Relaxed structures: YMnC2

In YMnC2, one C atom in 16 was replaced by P, Cl or Ge. All runs used one cell of 32 atoms, in which the atoms and the lattice relaxed.

YMnC2 (P63/mmc), spin-polarized, relaxed in HSE06 (doubtful):
{"group": "P6_3/mmc", "cell": {"a": 3.536, "c": 9.319}, "sites": [["C", "4f", "1/3", "2/3", 0.1719], ["Mn", "2d", "1/3", "2/3", 0.75], ["Y", "2a", 0, 0, 0]]}

P substituting for C in YMnC2 (P63/mmc), 1 in 16, spin-polarized, relaxed in PBEsol:
{"group": "P3m1", "cell": {"a": 6.762, "c": 9.505}, "sites": [["C", "1a", 0, 0, 0.8547], ["C", "1c", "2/3", "1/3", 0.1711], ["C", "1c", "2/3", "1/3", 0.3225], ["C", "3d", 0.1664, 0.3329, 0.1724], ["C", "3d", 0.1675, 0.3349, 0.3255], ["C", "3d", 0.5005, 0.001, 0.6722], ["C", "3d", 0.5025, 0.0051, 0.8271], ["Mn", "1a", 0, 0, 0.2518], ["Mn", "1c", "2/3", "1/3", 0.7497], ["Mn", "3d", 0.0036, 0.5018, 0.2476], ["Mn", "3d", 0.1783, 0.3566, 0.7549], ["P", "1a", 0, 0, 0.6698], ["Y", "1b", "1/3", "2/3", 0.0019], ["Y", "1b", "1/3", "2/3", 0.5004], ["Y", "3d", 0.3345, 0.1673, 0.0006], ["Y", "3d", 0.3437, 0.1719, 0.4923]]}

P substituting for C in YMnC2 (P63/mmc), 1 in 16, spin-polarized, relaxed in HSE06 (doubtful):
{"group": "P3m1", "cell": {"a": 7.133, "c": 9.41}, "sites": [["C", "1a", 0, 0, 0.8534], ["C", "1c", "2/3", "1/3", 0.1699], ["C", "1c", "2/3", "1/3", 0.3233], ["C", "3d", 0.0004, 0.5002, 0.8287], ["C", "3d", 0.1664, 0.3328, 0.1723], ["C", "3d", 0.1689, 0.3377, 0.3265], ["C", "3d", 0.5002, 0.0005, 0.6738], ["Mn", "1a", 0, 0, 0.253], ["Mn", "1c", "2/3", "1/3", 0.749], ["Mn", "3d", 0.0018, 0.5009, 0.2477], ["Mn", "3d", 0.1738, 0.3476, 0.755], ["P", "1a", 0, 0, 0.6604], ["Y", "1b", "1/3", "2/3", 0.0036], ["Y", "1b", "1/3", "2/3", 0.4979], ["Y", "3d", 0.3327, 0.1663, 0.0015], ["Y", "3d", 0.3457, 0.1728, 0.4911]]}

Cl substituting for C in YMnC2 (P63/mmc), 1 in 16, spin-polarized, relaxed in PBEsol:
{"group": "P3m1", "cell": {"a": 6.753, "c": 9.616}, "sites": [["C", "1a", 0, 0, 0.8706], ["C", "1c", "2/3", "1/3", 0.1721], ["C", "1c", "2/3", "1/3", 0.3214], ["C", "3d", 0.1673, 0.3346, 0.3266], ["C", "3d", 0.1674, 0.3348, 0.1741], ["C", "3d", 0.5009, 0.0017, 0.6744], ["C", "3d", 0.5013, 0.0027, 0.8264], ["Cl", "1a", 0, 0, 0.63], ["Mn", "1a", 0, 0, 0.2482], ["Mn", "1c", "2/3", "1/3", 0.7467], ["Mn", "3d", 0.0037, 0.5018, 0.2489], ["Mn", "3d", 0.164, 0.328, 0.7624], ["Y", "1b", "1/3", "2/3", 0.0017], ["Y", "1b", "1/3", "2/3", 0.5028], ["Y", "3d", 0.3364, 0.1682, 0.0027], ["Y", "3d", 0.3523, 0.1761, 0.4867]]}

Cl substituting for C in YMnC2 (P63/mmc), 1 in 16, spin-polarized, relaxed in HSE06 (doubtful):
{"group": "P3m1", "cell": {"a": 7.102, "c": 9.567}, "sites": [["C", "1a", 0, 0, 0.8846], ["C", "1c", "2/3", "1/3", 0.1702], ["C", "1c", "2/3", "1/3", 0.3198], ["C", "3d", 0.001, 0.5005, 0.6745], ["C", "3d", 0.1673, 0.3345, 0.3278], ["C", "3d", 0.1684, 0.3369, 0.175], ["C", "3d", 0.5024, 0.0048, 0.8257], ["Cl", "1a", 0, 0, 0.6148], ["Mn", "1a", 0, 0, 0.2479], ["Mn", "1c", "2/3", "1/3", 0.7456], ["Mn", "3d", 0.0063, 0.5032, 0.249], ["Mn", "3d", 0.1639, 0.3278, 0.7623], ["Y", "1b", "1/3", "2/3", 0.0066], ["Y", "1b", "1/3", "2/3", 0.5039], ["Y", "3d", 0.3351, 0.1675, 0.0047], ["Y", "3d", 0.3576, 0.1788, 0.4831]]}

Ge substituting for C in YMnC2 (P63/mmc), 1 in 16, spin-polarized, relaxed in PBEsol:
{"group": "P3m1", "cell": {"a": 6.794, "c": 9.542}, "sites": [["C", "1a", 0, 0, 0.8605], ["C", "1c", "2/3", "1/3", 0.1689], ["C", "1c", "2/3", "1/3", 0.3194], ["C", "3d", 0.1664, 0.3328, 0.1731], ["C", "3d", 0.1682, 0.3363, 0.3254], ["C", "3d", 0.5018, 0.0036, 0.6725], ["C", "3d", 0.5041, 0.0081, 0.8277], ["Ge", "1a", 0, 0, 0.6632], ["Mn", "1a", 0, 0, 0.2513], ["Mn", "1c", "2/3", "1/3", 0.7467], ["Mn", "3d", 0.0035, 0.5017, 0.2469], ["Mn", "3d", 0.1836, 0.3671, 0.7606], ["Y", "1b", "1/3", "2/3", 0.0046], ["Y", "1b", "1/3", "2/3", 0.5024], ["Y", "3d", 0.3346, 0.1673, 0.0006], ["Y", "3d", 0.3494, 0.1747, 0.4875]]}

Ge substituting for C in YMnC2 (P63/mmc), 1 in 16, spin-polarized, relaxed in HSE06 (doubtful):
{"group": "P3m1", "cell": {"a": 7.173, "c": 9.447}, "sites": [["C", "1a", 0, 0, 0.8643], ["C", "1c", "2/3", "1/3", 0.1694], ["C", "1c", "2/3", "1/3", 0.3222], ["C", "3d", 0.0006, 0.5003, 0.6746], ["C", "3d", 0.1662, 0.3324, 0.1727], ["C", "3d", 0.1682, 0.3364, 0.3263], ["C", "3d", 0.5002, 0.0005, 0.8301], ["Ge", "1a", 0, 0, 0.6601], ["Mn", "1a", 0, 0, 0.2514], ["Mn", "1c", "2/3", "1/3", 0.7482], ["Mn", "3d", 0.0025, 0.5012, 0.2466], ["Mn", "3d", 0.1788, 0.3577, 0.7557], ["Y", "1b", "1/3", "2/3", 0.005], ["Y", "1b", "1/3", "2/3", 0.4962], ["Y", "3d", 0.333, 0.1665, 0.9993], ["Y", "3d", 0.3506, 0.1753, 0.489]]}
